Relaxed point defects in Sr3SnO (Pm-3m)

Each is one defect in a periodic cell, named by the atoms that it adds and removes. Nearby atoms may have rearranged, and its site needn't be the most stable one. Unless it was free, the lattice is the bulk crystal's, which may come from another functional.

Y in place of one Sr atom (O20Sn20Sr59Y, charge +1), relaxed in r2SCAN+rVV10:
100
Lattice="5.1212 10.2423 10.2423 10.2423 -5.1212 10.2423 5.1212 10.2423 -10.2423" pbc="T T T"
Sr 7.691 7.682 -5.123
Sr 7.653 12.803 -5.106
Sr 2.571 5.12 -2.564
Sr 7.682 5.122 -2.56
Sr 5.123 7.687 -2.567
O 7.677 7.686 -2.565
Sr 10.242 7.679 -2.557
Sr 7.689 10.243 -2.555
O 7.681 12.803 -2.558
Sr 10.246 12.806 -2.564
Sr 7.692 15.362 -2.558
Sr 2.532 2.56 -0.016
Sr 7.682 2.563 0
Sn 5.111 5.116 0.009
Sn 10.254 5.128 0.008
Sr 7.683 7.68 0
Sr 12.833 7.682 -0.016
Sn 5.127 10.24 -0.005
Sn 10.259 10.232 0.01
Sr 7.69 12.8 0.005
Sr 12.795 12.803 0.001
Sn 10.243 15.371 -0.003
Sn 15.361 5.182 0.057
Sr 2.536 -0.014 2.561
O 2.301 2.559 2.56
Sr 5.117 2.563 2.56
O 7.657 2.56 2.56
Sr 10.239 2.565 2.561
O 12.805 2.564 2.56
Sr 7.682 5.121 2.561
Sr 12.828 5.109 2.56
Sr 5.126 7.678 2.561
O 7.709 7.682 2.56
Sr 10.249 7.68 2.561
O 13.066 7.684 2.56
Y 15.364 7.681 2.561
Sr 7.686 10.243 2.561
Sr 12.828 10.258 2.561
O 7.684 12.806 2.56
Sr 10.243 12.799 2.561
O 12.806 12.803 2.56
Sr 12.803 15.364 2.56
Sr 10.243 17.904 2.561
O 12.802 17.925 2.56
Sn 5.107 0.01 5.111
Sn 10.237 0.002 5.127
Sr 7.682 2.563 5.12
Sr 12.792 2.559 5.12
Sn 5.111 5.116 5.112
Sn 10.254 5.128 5.113
Sn 15.362 5.182 5.064
Sr 7.683 7.68 5.121
Sr 12.833 7.682 5.137
Sn 5.126 10.24 5.126
Sn 10.259 10.232 5.11
Sn 15.367 10.181 5.064
Sr 7.69 12.801 5.116
Sr 12.793 12.802 5.12
Sn 10.243 15.371 5.124
Sn 15.365 15.357 5.124
O 7.685 -2.56 7.679
Sr 10.244 -2.56 7.656
Sr 7.675 0 7.676
O 7.69 2.557 7.686
Sr 10.244 2.554 7.687
O 12.804 2.561 7.681
Sr 7.682 5.121 7.681
Sr 12.793 5.123 7.685
Sr 5.123 7.688 7.688
O 7.676 7.686 7.686
Sr 10.241 7.678 7.679
O 12.806 7.683 7.684
Sr 15.365 7.682 7.707
Sr 7.689 10.243 7.677
Sr 12.797 10.243 7.687
O 7.682 12.802 7.679
Sr 10.246 12.806 7.685
O 12.811 12.8 7.677
Sr 15.365 12.796 7.676
O 17.925 12.803 7.681
Sr 17.914 15.365 7.679
Sr 12.815 2.562 10.243
Sn 10.244 5.114 10.24
Sr 7.692 7.682 10.243
Sr 12.795 7.684 10.247
Sn 15.358 10.245 10.236
Sr 17.913 12.802 10.242
Sn 10.245 -0.061 10.3
Sn 10.228 10.253 10.253
Sr 12.78 0.013 12.803
Sr 10.243 2.581 12.803
O 12.803 2.557 12.803
Sr 12.81 5.12 12.803
Sr 10.244 7.686 12.803
O 12.803 7.679 12.803
Sr 15.365 7.682 12.804
Sr 12.8 10.242 12.803
Sr 17.921 10.244 12.804
Sr 12.816 2.562 15.363
Sr 12.796 7.686 15.358

Y in place of one Sr atom (O10Sn10Sr29Y, charge +1), relaxed in HSE06:
50
Lattice="-5.1212 0 -10.2423 5.1212 -10.2423 0 -10.2423 0 5.1212" pbc="T T T"
Sr -5.13 -7.687 -7.684
O -2.262 -7.685 -7.688
Sr -2.517 -5.112 -7.685
O -7.68 -2.571 -7.683
Sr -5.117 -2.594 -7.686
Sr -7.649 -0.02 -7.685
Sn 0.005 -10.191 -5.179
Sn -10.234 -10.193 -5.073
Sn -5.116 -10.23 -5.127
Sr -7.71 -7.683 -5.141
Sr -2.52 -7.686 -5.112
Sn -10.236 -5.176 -5.072
Sn -5.117 -5.139 -5.127
Sr -12.8 -2.566 -5.123
Sr -7.676 -2.564 -5.128
Sr -2.553 -2.565 -5.132
Sr -2.554 -10.238 -2.564
Y -10.236 -7.683 -2.563
O -7.962 -7.684 -2.565
Sr -5.105 -7.685 -2.569
O -2.571 -7.683 -2.566
Sr -7.705 -5.106 -2.566
Sr -2.562 -5.124 -2.564
O -12.796 -2.564 -2.567
O -7.671 -2.555 -2.571
Sr -5.114 -2.561 -2.571
O -2.548 -2.559 -2.57
Sr -10.234 -2.536 -2.566
Sr -12.834 -0.015 -2.566
Sr -2.552 0 -2.562
Sr 0.009 -7.682 -2.542
Sn -10.238 -5.176 -0.057
Sn 0.017 -10.237 0.003
Sr -7.71 -7.687 0.007
Sr -2.557 -7.685 -0.007
Sr 2.601 -7.682 -0.018
Sn -5.128 -5.132 -0.016
Sn 0.014 -5.127 -0.002
Sr -7.666 -2.56 -0.007
Sr -2.565 -2.568 -0.005
Sn -10.245 -0.001 -0.008
Sr -5.117 -7.688 2.531
O -7.675 -7.684 2.555
O -2.537 -7.686 2.555
Sr -7.676 -5.125 2.554
Sr -2.559 -5.129 2.555
Sr -10.237 -2.564 2.557
O -7.683 -2.567 2.558
Sr -5.116 -2.567 2.563
Sr -7.673 -0.002 2.554

Y in place of one Sr atom (O10Sn10Sr29Y, atomic moments summing to 0.3 μB), relaxed in HSE06:
50
Lattice="-5.1212 0 -10.2423 5.1212 -10.2423 0 -10.2423 0 5.1212" pbc="T T T"
Sr -5.131 -7.684 -7.686
O -2.265 -7.686 -7.687
Sr -2.517 -5.114 -7.686
O -7.68 -2.571 -7.683
Sr -5.118 -2.593 -7.688
Sr -7.649 -0.019 -7.687
Sn 0.005 -10.201 -5.172
Sn -10.233 -10.195 -5.073
Sn -5.118 -10.228 -5.126
Sr -7.709 -7.682 -5.138
Sr -2.52 -7.686 -5.112
Sn -10.235 -5.165 -5.082
Sn -5.115 -5.142 -5.128
Sr -12.794 -2.566 -5.122
Sr -7.675 -2.562 -5.125
Sr -2.556 -2.561 -5.13
Y -10.237 -7.683 -2.565
O -7.962 -7.684 -2.564
Sr -5.104 -7.683 -2.57
O -2.573 -7.684 -2.565
Sr -7.704 -5.11 -2.566
Sr -2.561 -5.125 -2.564
O -12.797 -2.564 -2.565
O -7.673 -2.558 -2.567
Sr -5.116 -2.565 -2.571
O -2.549 -2.561 -2.568
Sr -10.235 -2.535 -2.568
Sr -12.833 -0.015 -2.568
Sr -7.668 0.001 -2.566
Sr -2.555 -0.001 -2.568
Sr 0.009 -7.678 -2.544
Sn -10.238 -5.173 -0.058
Sn 0.012 -10.235 0.005
Sr -7.711 -7.685 0.006
Sr -2.555 -7.683 -0.004
Sr 2.601 -7.681 -0.015
Sn -5.125 -5.134 -0.017
Sn 0.015 -5.128 -0.001
Sr -7.665 -2.56 -0.005
Sr -2.563 -2.566 -0.003
Sn -10.246 0 -0.009
Sr -5.119 -7.689 2.531
O -7.676 -7.685 2.556
O -2.538 -7.687 2.556
Sr -7.672 -5.127 2.557
Sr -2.562 -5.13 2.553
Sr -10.238 -2.562 2.555
O -7.684 -2.567 2.559
Sr -5.116 -2.561 2.558
Sr -7.671 -0.004 2.551

Lu in place of one Sr atom (LuO10Sn10Sr29, charge +1), relaxed in r2SCAN+rVV10:
50
Lattice="-5.1212 0 -10.2423 5.1212 -10.2423 0 -10.2423 0 5.1212" pbc="T T T"
Sr -5.128 -7.686 -7.677
O -2.223 -7.686 -7.686
Sr -2.493 -5.118 -7.685
O -7.678 -2.572 -7.683
Sr -5.114 -2.613 -7.685
Sr -7.627 -0.014 -7.683
Sn 0.006 -10.185 -5.182
Sn -10.233 -10.189 -5.069
Sn -5.116 -10.226 -5.128
Sr -7.73 -7.683 -5.136
Sr -2.501 -7.686 -5.117
Sn -10.238 -5.181 -5.069
Sn -5.117 -5.142 -5.126
Sr -12.8 -2.566 -5.122
Sr -7.677 -2.565 -5.128
Sr -2.553 -2.565 -5.133
Sr -2.548 -10.236 -2.565
Lu -10.236 -7.684 -2.562
O -8 -7.683 -2.566
Sr -5.106 -7.687 -2.577
O -2.572 -7.682 -2.566
Sr -7.727 -5.11 -2.567
Sr -2.562 -5.125 -2.566
O -12.796 -2.564 -2.567
O -7.673 -2.554 -2.572
Sr -5.116 -2.57 -2.571
O -2.548 -2.56 -2.571
Sr -10.236 -2.517 -2.567
Sr -12.858 -0.009 -2.566
Sr -2.556 0 -2.562
Sr 0.013 -7.679 -2.527
Sn -10.237 -5.178 -0.06
Sn -5.125 -10.241 -0.01
Sn 0.019 -10.235 0.004
Sr -7.731 -7.686 0
Sr -2.559 -7.686 -0.006
Sr 2.62 -7.683 -0.01
Sn -5.13 -5.133 -0.019
Sn 0.016 -5.126 -0.001
Sr -7.664 -2.561 -0.008
Sr -2.567 -2.567 -0.005
Sr -5.119 -7.69 2.515
O -7.674 -7.684 2.555
O -2.535 -7.687 2.555
Sr -7.672 -5.126 2.554
Sr -2.566 -5.132 2.556
Sr -10.237 -2.564 2.557
O -7.683 -2.567 2.559
Sr -5.113 -2.558 2.563
Sr -7.675 -0.002 2.555

Lu in place of one Sr atom (LuO10Sn10Sr29, charge +1), relaxed in HSE06:
50
Lattice="-5.1212 0 -10.2423 5.1212 -10.2423 0 -10.2423 0 5.1212" pbc="T T T"
Sr -5.147 -7.678 -7.679
O -2.231 -7.686 -7.685
Sr -2.497 -5.117 -7.689
O -7.682 -2.573 -7.678
Sr -5.12 -2.612 -7.693
O -2.558 -2.565 -7.683
Sr -7.619 -0.019 -7.691
Sn 0.013 -10.192 -5.184
Sn -10.238 -10.194 -5.073
Sn -5.112 -10.216 -5.119
Sr -7.73 -7.687 -5.136
Sr -2.503 -7.683 -5.113
Sn -10.237 -5.177 -5.074
Sn -5.117 -5.155 -5.134
Sr -12.798 -2.563 -5.117
Sr -7.671 -2.56 -5.122
Sr -2.549 -2.555 -5.127
Sr -2.55 -10.241 -2.568
Lu -10.239 -7.687 -2.565
O -7.999 -7.687 -2.565
Sr -5.098 -7.684 -2.58
O -2.57 -7.685 -2.563
Sr -7.725 -5.113 -2.568
Sr -2.561 -5.129 -2.566
O -7.675 -2.557 -2.568
Sr -5.118 -2.565 -2.577
O -2.549 -2.562 -2.566
Sr -10.239 -2.51 -2.569
Sr -12.856 -0.013 -2.569
Sr -2.556 -0.002 -2.571
Sr 0.011 -7.678 -2.521
Sn -10.236 -5.179 -0.063
Sn -5.134 -10.236 -0.014
Sn 0.024 -10.228 0.01
Sr -7.724 -7.687 0.002
Sr -2.547 -7.681 -0.005
Sr 2.623 -7.68 -0.012
Sn -5.133 -5.144 -0.016
Sn 0.02 -5.138 0.006
Sr -7.664 -2.555 -0.004
Sr -2.561 -2.566 0.002
Sr -5.13 -7.688 2.514
Sr -2.55 -5.131 2.548
O -7.68 -7.686 2.556
O -2.548 -7.687 2.555
Sr -7.672 -5.128 2.555
Sr -10.239 -2.565 2.551
O -7.686 -2.568 2.562
Sr -5.118 -2.551 2.556
Sr -7.661 -0.003 2.555

Lu in place of one Sr atom (LuO10Sn10Sr29, atomic moments summing to 0.3 μB), relaxed in HSE06:
50
Lattice="-5.1212 0 -10.2423 5.1212 -10.2423 0 -10.2423 0 5.1212" pbc="T T T"
Sr -5.142 -7.682 -7.678
O -2.225 -7.685 -7.683
Sr -2.493 -5.117 -7.685
O -7.68 -2.573 -7.683
Sr -5.117 -2.614 -7.687
Sr -7.626 -0.015 -7.684
Sn 0.006 -10.203 -5.17
Sn -10.23 -10.199 -5.076
Sn -5.118 -10.22 -5.127
Sr -7.728 -7.681 -5.135
Sr -2.5 -7.687 -5.114
Sn -10.235 -5.163 -5.083
Sn -5.116 -5.149 -5.127
Sr -12.792 -2.566 -5.12
Sr -7.675 -2.561 -5.125
Sr -2.556 -2.562 -5.131
Sr -2.534 -10.241 -2.57
Lu -10.237 -7.684 -2.564
O -8.002 -7.685 -2.567
Sr -5.094 -7.687 -2.579
O -2.568 -7.684 -2.563
Sr -7.726 -5.113 -2.568
Sr -2.556 -5.126 -2.567
O -12.798 -2.564 -2.565
O -7.675 -2.556 -2.568
Sr -5.119 -2.576 -2.571
O -2.549 -2.563 -2.569
Sr -10.237 -2.514 -2.569
Sr -12.857 -0.011 -2.569
Sr -2.561 -0.001 -2.57
Sr 0.015 -7.674 -2.526
Sn -10.238 -5.168 -0.055
Sn -5.127 -10.239 -0.013
Sn 0.014 -10.233 0.01
Sr -7.731 -7.684 -0.001
Sr -2.555 -7.684 -0.004
Sr 2.62 -7.683 -0.008
Sn -5.127 -5.136 -0.022
Sn 0.018 -5.131 0.002
Sr -7.661 -2.562 -0.006
Sr -2.564 -2.563 -0.003
Sr -5.125 -7.693 2.513
O -7.676 -7.685 2.556
O -2.542 -7.688 2.556
Sr -7.666 -5.127 2.558
Sr -2.574 -5.131 2.555
Sr -10.239 -2.562 2.556
O -7.685 -2.566 2.56
Sr -5.115 -2.548 2.557
Sr -7.675 -0.004 2.551

Rh in place of one Sr atom (O10RhSn10Sr29, charge +1), loosely relaxed in r2SCAN+rVV10:
50
Lattice="-5.1212 0 -10.2423 5.1212 -10.2423 0 -10.2423 0 5.1212" pbc="T T T"
Sr -2.229 -10.037 -7.681
Sr -2.268 -5.301 -7.653
O -7.62 -2.572 -7.668
O -2.559 -2.549 -7.664
Sr -5.137 -7.668 -7.605
O -2.774 -7.676 -7.608
Sr -7.697 -5.135 -7.642
Sr -5.063 -2.759 -7.607
Sn -10.262 -5.052 -5.166
Sr -7.492 -7.734 -5.057
Sr -2.429 -7.682 -5.144
Sn -5.135 -5.131 -5.059
Sr -2.574 -2.577 -5.11
Sr -12.782 -2.546 -5.084
Sr -7.637 -2.516 -5.106
Sn -10.201 -0.04 -5.084
Sn -0.015 -5.024 -5.013
Sn -5.135 -0.095 -5.015
Rh -10.259 -7.66 -4.703
O 2.494 -7.675 -2.579
Sr -7.953 -5.29 -2.575
Sr -2.664 -0.015 -2.568
Sr -7.973 -10.074 -2.499
O -7.443 -7.686 -2.48
O -2.504 -7.683 -2.521
Sr -0.007 -7.641 -2.54
Sr -2.544 -5.116 -2.544
Sr -5.17 -2.692 -2.521
O -7.729 -2.581 -2.536
O -2.572 -2.568 -2.519
Sr 0.003 -2.546 -2.542
Sr -10.28 -2.366 -2.488
Sr -7.602 -0.002 -2.515
Sr -5.069 -7.672 -2.449
Sr -7.854 -7.666 -0.036
Sr -2.521 -7.656 0.042
Sr 2.347 -7.654 0.031
Sn 0.005 -5.07 0.022
Sr -7.681 -2.613 0.005
Sr -2.572 -2.549 0.041
Sn -5.109 -0.008 0.026
Sn -5.114 -5.111 0.085
Sn -10.251 -0.002 0.06
Sr -2.506 -10.239 2.515
Sr -5.157 -7.72 2.554
O -2.561 -7.687 2.556
Sr -7.672 -5.098 2.55
O -7.648 -2.538 2.588
Sr -5.051 -2.435 2.555
Sn -10.191 -0.035 5.05

Rh in place of one Sr atom (O10RhSn10Sr29, charge -1, atomic moments summing to 1.3 μB), loosely relaxed in r2SCAN+rVV10:
50
Lattice="-5.1212 0 -10.2423 5.1212 -10.2423 0 -10.2423 0 5.1212" pbc="T T T"
Sr -2.238 -10.069 -7.663
Sr -2.23 -5.306 -7.662
O -7.627 -2.567 -7.663
O -2.552 -2.562 -7.664
Sr -5.131 -7.663 -7.606
O -2.768 -7.685 -7.611
Sr -5.064 -2.758 -7.627
Sr -2.423 -7.692 -5.152
Sn -10.247 -5.015 -5.154
Sr -7.495 -7.712 -5.067
Sn -5.126 -5.137 -5.07
Sr -2.57 -2.573 -5.121
Sr -12.787 -2.541 -5.074
Sr -7.65 -2.514 -5.098
Sn -10.212 -0.016 -5.096
Sn -0.008 -5.036 -5.004
Sn -5.128 -0.094 -5.002
Rh -10.255 -7.647 -4.649
O 2.506 -7.676 -2.572
Sr -7.971 -5.289 -2.561
Sr -2.638 -0.014 -2.588
Sr -7.991 -10.059 -2.51
O -7.443 -7.682 -2.482
Sr -5.066 -7.69 -2.49
O -2.499 -7.682 -2.53
Sr 0.001 -7.643 -2.543
Sr -2.543 -5.117 -2.547
Sr -5.168 -2.696 -2.522
O -7.72 -2.568 -2.53
O -2.568 -2.569 -2.522
Sr -10.28 -2.36 -2.5
Sr -7.606 -0.005 -2.524
Sr -7.816 -7.657 -0.033
Sr -2.558 -7.664 0.039
Sr 2.357 -7.687 0.034
Sn 0.006 -5.089 0.027
Sr -7.687 -2.619 0.007
Sr -2.57 -2.548 0.038
Sn -5.121 -0.015 0.026
Sn -5.129 -10.229 0.052
Sn -5.109 -5.112 0.06
Sr -2.54 -10.232 2.539
Sr -5.152 -7.724 2.57
O -2.561 -7.68 2.557
Sr -7.656 -5.097 2.569
Sr -2.601 -5.128 2.578
Sr -10.24 -2.548 2.572
O -7.654 -2.535 2.591
Sr -5.06 -2.43 2.565
Sn -10.228 -0.056 5.078

Rh in place of one Sr atom (O10RhSn10Sr29, charge -3), relaxed in r2SCAN+rVV10:
50
Lattice="-5.1212 0 -10.2423 5.1212 -10.2423 0 -10.2423 0 5.1212" pbc="T T T"
Sr -2.43 -10.221 -7.679
O -2.806 -7.788 -7.677
Sr -7.691 -5.197 -7.65
Sr -2.673 -5.187 -7.744
O -7.653 -2.596 -7.683
Sr -5.121 -2.625 -7.688
O -2.597 -2.575 -7.7
Sr -5.185 -7.769 -7.503
Sr -2.074 -7.637 -5.368
Sn -10.269 -5.075 -5.259
Sn -5.099 -5.148 -5.129
Sr -12.791 -2.603 -5.132
Sr -7.664 -2.626 -5.117
Sr -2.539 -2.61 -5.149
Sn -10.224 -0.084 -5.127
Sn -5.077 -0.138 -5.062
Sr -8.131 -7.644 -4.892
Sr -5.016 -7.771 -2.747
Sr -7.735 -10.241 -2.575
O -7.391 -7.782 -2.577
O 2.583 -7.737 -2.551
Sr -2.522 -5.206 -2.594
Sr -10.229 -2.693 -2.578
O -7.615 -2.578 -2.563
Sr -5.082 -2.617 -2.562
O -2.538 -2.616 -2.571
Sr -7.648 -0.032 -2.642
Sr -2.538 -0.02 -2.563
O -2.445 -7.738 -2.539
Rh -10.222 -5.673 -2.547
Sr -7.528 -5.182 -2.505
Sr 0.088 -7.734 -2.377
Sr -7.965 -7.687 -0.219
Sn 0.002 -0.147 -0.066
Sr -2.545 -7.747 -0.004
Sn -5.067 -5.154 0
Sn -0.011 -5.165 -0.004
Sr -2.544 -2.622 -0.008
Sr -7.659 -2.538 -0.006
Sn -5.101 -0.057 0.025
Sn -10.223 -0.047 -0.037
Sn -10.174 -5.081 0.133
Sr 2.866 -7.687 0.186
Sr -5.176 -7.736 2.365
Sr -7.643 -5.18 2.545
Sr -10.226 -2.613 2.532
O -2.641 -7.73 2.552
O -7.663 -2.579 2.553
Sr -5.093 -2.556 2.577
Sr -7.706 -0.01 2.636

Rh in place of one Sr atom (O10RhSn10Sr29, charge -2, atomic moments summing to 0.7 μB), relaxed in r2SCAN+rVV10:
50
Lattice="-5.1212 0 -10.2423 5.1212 -10.2423 0 -10.2423 0 5.1212" pbc="T T T"
Sr -2.424 -10.223 -7.683
O -2.809 -7.784 -7.672
Sr -2.716 -5.183 -7.729
O -7.649 -2.599 -7.682
Sr -5.122 -2.607 -7.695
O -2.599 -2.578 -7.695
Sr -5.19 -7.799 -7.525
Sr -2.135 -7.663 -5.345
Sn -10.256 -5.077 -5.215
Sn -5.097 -5.156 -5.126
Sr -12.803 -2.596 -5.131
Sr -7.651 -2.608 -5.117
Sr -2.562 -2.586 -5.142
Sn -10.222 -0.102 -5.127
Sn -5.078 -0.132 -5.058
Sr -8.069 -7.674 -4.912
Sr -5.014 -7.806 -2.731
O -7.391 -7.781 -2.58
O -2.444 -7.734 -2.552
O 2.582 -7.723 -2.557
Rh -10.225 -5.671 -2.565
Sr -2.543 -5.201 -2.582
Sr -10.231 -2.652 -2.558
O -7.615 -2.581 -2.559
O -2.54 -2.617 -2.571
Sr -12.884 -0.002 -2.573
Sr -7.622 -0.034 -2.628
Sr -2.539 -0.018 -2.564
Sr -7.484 -5.178 -2.52
Sr -5.081 -2.587 -2.548
Sr 0.084 -7.74 -2.397
Sr -7.922 -7.708 -0.216
Sn -0.001 -0.141 -0.073
Sr -2.537 -7.743 -0.005
Sn -5.067 -5.157 0.01
Sn -0.005 -5.164 -0.014
Sr -2.546 -2.607 -0.008
Sr -7.637 -2.539 -0.002
Sn -10.23 -0.06 -0.023
Sn -5.097 -0.048 0.024
Sn -10.179 -5.076 0.082
Sr 2.825 -7.7 0.186
Sr -5.172 -7.74 2.377
Sr -7.648 -5.183 2.55
Sr -10.229 -2.605 2.531
O -2.643 -7.73 2.557
Sr -2.556 -5.194 2.577
O -7.66 -2.591 2.554
Sr -5.084 -2.535 2.564
Sr -7.712 -0.02 2.619

Rh in place of one Sr atom (O10RhSn10Sr29, atomic moments summing to 0.8 μB), relaxed in r2SCAN+rVV10:
50
Lattice="-5.1212 0 -10.2423 5.1212 -10.2423 0 -10.2423 0 5.1212" pbc="T T T"
Sr -2.215 -10.051 -7.681
Sr -2.233 -5.303 -7.659
O -7.63 -2.572 -7.662
O -2.559 -2.555 -7.66
Sr -5.138 -7.667 -7.606
O -2.773 -7.679 -7.615
Sr -5.071 -2.748 -7.629
Sr -2.438 -7.694 -5.15
Sr -7.501 -7.732 -5.06
Sn -5.128 -5.129 -5.07
Sn -10.257 -5.036 -5.148
Sr -2.567 -2.568 -5.113
Sr -12.779 -2.535 -5.078
Sr -7.655 -2.524 -5.097
Sn -10.195 -0.013 -5.101
Sn -0.006 -5.023 -4.994
Sn -5.131 -0.096 -4.995
Rh -10.261 -7.661 -4.649
O 2.498 -7.676 -2.582
Sr -7.964 -5.285 -2.57
Sr -2.621 -0.012 -2.579
Sr -7.985 -10.077 -2.508
O -7.445 -7.688 -2.492
Sr -5.069 -7.687 -2.476
O -2.504 -7.683 -2.531
Sr -0.005 -7.644 -2.547
Sr -2.549 -5.116 -2.536
Sr -5.168 -2.686 -2.515
O -7.724 -2.578 -2.528
O -2.569 -2.566 -2.52
Sr -10.281 -2.382 -2.502
Sr -7.626 -0.005 -2.516
Sn -5.13 -10.238 0.046
Sr -7.84 -7.657 -0.047
Sr -2.537 -7.653 0.036
Sr 2.352 -7.657 0.026
Sn -0.005 -5.094 0.022
Sr -7.683 -2.618 0.009
Sr -2.564 -2.541 0.042
Sn -5.108 -0.015 0.02
Sn -5.1 -5.111 0.053
Sr -2.539 -10.235 2.534
Sr -5.157 -7.711 2.578
O -2.562 -7.686 2.553
Sr -7.638 -5.102 2.558
Sr -2.614 -5.136 2.589
Sr -10.241 -2.532 2.574
O -7.652 -2.54 2.591
Sr -5.057 -2.436 2.569
Sn -10.192 -0.054 5.08

Rh in place of one Sr atom (O10RhSn10Sr29, charge -1, atomic moments summing to 1.3 μB), relaxed in HSE06:
50
Lattice="-5.1212 0 -10.2423 5.1212 -10.2423 0 -10.2423 0 5.1212" pbc="T T T"
Sr -2.246 -10.071 -7.668
Sr -2.239 -5.304 -7.667
O -7.63 -2.567 -7.663
O -2.554 -2.561 -7.663
Sr -5.132 -7.666 -7.607
O -2.772 -7.685 -7.614
Sr -5.066 -2.748 -7.629
Sr -2.429 -7.694 -5.155
Sn -10.25 -5.039 -5.163
Sr -7.499 -7.712 -5.065
Sn -5.125 -5.134 -5.076
Sr -2.568 -2.568 -5.119
Sr -12.787 -2.539 -5.073
Sr -7.652 -2.521 -5.098
Sn -10.212 -0.014 -5.097
Sn -0.005 -5.032 -4.998
Sn -5.128 -0.099 -5
Rh -10.255 -7.647 -4.623
O 2.506 -7.675 -2.572
Sr -7.962 -5.286 -2.562
Sr -2.634 -0.012 -2.587
Sr -7.979 -10.062 -2.516
O -7.439 -7.681 -2.486
Sr -5.064 -7.694 -2.486
O -2.499 -7.68 -2.53
Sr 0.001 -7.644 -2.548
Sr -2.541 -5.114 -2.546
Sr -5.167 -2.691 -2.521
O -7.72 -2.567 -2.53
O -2.568 -2.567 -2.522
Sr -10.281 -2.369 -2.502
Sr -7.611 -0.002 -2.522
Sn -5.128 -10.238 0.044
Sr -7.817 -7.658 -0.038
Sr -2.546 -7.664 0.039
Sr 2.358 -7.687 0.032
Sn 0.004 -5.09 0.025
Sr -7.69 -2.612 0.007
Sr -2.566 -2.547 0.038
Sn -5.12 -0.017 0.027
Sn -5.107 -5.112 0.053
Sr -2.548 -10.233 2.543
Sr -5.153 -7.72 2.586
O -2.561 -7.68 2.559
Sr -7.652 -5.099 2.567
Sr -2.604 -5.128 2.581
Sr -10.24 -2.546 2.575
O -7.655 -2.537 2.591
Sr -5.061 -2.434 2.568
Sn -10.225 -0.041 5.078

Rh in place of one Sr atom (O10RhSn10Sr29, charge -2, atomic moments summing to 0.8 μB), relaxed in HSE06:
50
Lattice="-5.1212 0 -10.2423 5.1212 -10.2423 0 -10.2423 0 5.1212" pbc="T T T"
Sr -2.412 -10.21 -7.679
O -2.809 -7.777 -7.668
Sr -2.724 -5.186 -7.711
O -7.65 -2.597 -7.686
Sr -5.125 -2.609 -7.697
O -2.601 -2.576 -7.695
Sr -5.188 -7.804 -7.536
Sr -2.183 -7.679 -5.313
Sn -10.251 -5.079 -5.221
Sn -5.101 -5.159 -5.127
Sr -12.795 -2.605 -5.133
Sr -7.653 -2.611 -5.12
Sr -2.554 -2.592 -5.142
Sn -10.217 -0.095 -5.128
Sn -5.078 -0.132 -5.057
Sr -8.029 -7.682 -4.937
Sr -5.019 -7.808 -2.718
Sr -7.768 -10.232 -2.581
O -7.392 -7.771 -2.587
O -2.45 -7.733 -2.566
Rh -10.223 -5.732 -2.583
Sr -2.54 -5.195 -2.589
Sr -10.238 -2.652 -2.561
O -7.619 -2.583 -2.562
Sr -5.08 -2.588 -2.552
O -2.54 -2.613 -2.572
Sr 0.01 -2.617 -2.592
Sr -7.623 -0.035 -2.624
Sr -2.531 -0.009 -2.568
Sr -7.476 -5.178 -2.531
Sr 0.083 -7.733 -2.421
Sr -7.901 -7.709 -0.209
Sn 0 -0.143 -0.079
Sr -2.537 -7.747 -0.009
Sn -5.063 -5.157 0.007
Sn -0.002 -5.167 -0.016
Sr -7.642 -2.557 -0.005
Sr -2.538 -2.609 -0.009
Sn -10.227 -0.055 -0.032
Sn -5.095 -0.047 0.021
Sn -10.194 -5.083 0.067
Sr 2.81 -7.701 0.183
Sr -5.166 -7.733 2.395
Sr -7.643 -5.179 2.54
O -7.662 -2.587 2.549
O -7.661 -7.717 2.55
O -2.637 -7.729 2.555
Sr -2.553 -5.191 2.574
Sr -5.085 -2.538 2.564
Sr -7.718 -0.022 2.611

Rh in place of one Sr atom (O10RhSn10Sr29, charge -3), relaxed in HSE06:
50
Lattice="-5.1212 0 -10.2423 5.1212 -10.2423 0 -10.2423 0 5.1212" pbc="T T T"
Sr -2.44 -10.221 -7.679
O -2.805 -7.79 -7.674
Sr -2.665 -5.192 -7.734
O -7.649 -2.597 -7.685
Sr -5.118 -2.624 -7.686
O -2.597 -2.577 -7.696
Sr -5.18 -7.777 -7.514
Sr -2.088 -7.645 -5.358
Sn -10.267 -5.076 -5.244
Sn -5.096 -5.145 -5.121
Sr -12.79 -2.605 -5.13
Sr -7.664 -2.625 -5.119
Sr -2.544 -2.602 -5.145
Sn -10.219 -0.086 -5.131
Sn -5.079 -0.148 -5.049
Sr -8.12 -7.65 -4.897
Sr -5.023 -7.772 -2.74
Sr -7.73 -10.239 -2.577
O -7.394 -7.781 -2.58
O 2.582 -7.734 -2.556
Rh -10.221 -5.66 -2.554
Sr -2.52 -5.202 -2.593
Sr -10.232 -2.691 -2.577
O -7.618 -2.575 -2.564
Sr -5.085 -2.614 -2.563
O -2.54 -2.609 -2.568
Sr 0.016 -2.619 -2.588
Sr -7.637 -0.028 -2.639
Sr -2.537 -0.014 -2.567
O -2.45 -7.735 -2.546
Sr -7.536 -5.182 -2.508
Sr 0.087 -7.735 -2.388
Sr -7.966 -7.693 -0.221
Sn -0.003 -0.152 -0.072
Sr -2.54 -7.75 -0.008
Sn -5.061 -5.155 -0.004
Sn -0.013 -5.165 0.004
Sr -2.545 -2.614 -0.007
Sr -7.653 -2.543 -0.006
Sn -10.224 -0.057 -0.034
Sn -5.095 -0.051 0.031
Sn -10.177 -5.081 0.111
Sr 2.865 -7.687 0.191
Sr -5.175 -7.73 2.374
O -2.636 -7.732 2.549
Sr -7.648 -5.18 2.548
Sr -2.577 -5.2 2.585
O -7.662 -2.576 2.554
Sr -5.089 -2.55 2.574
Sr -7.711 -0.01 2.63
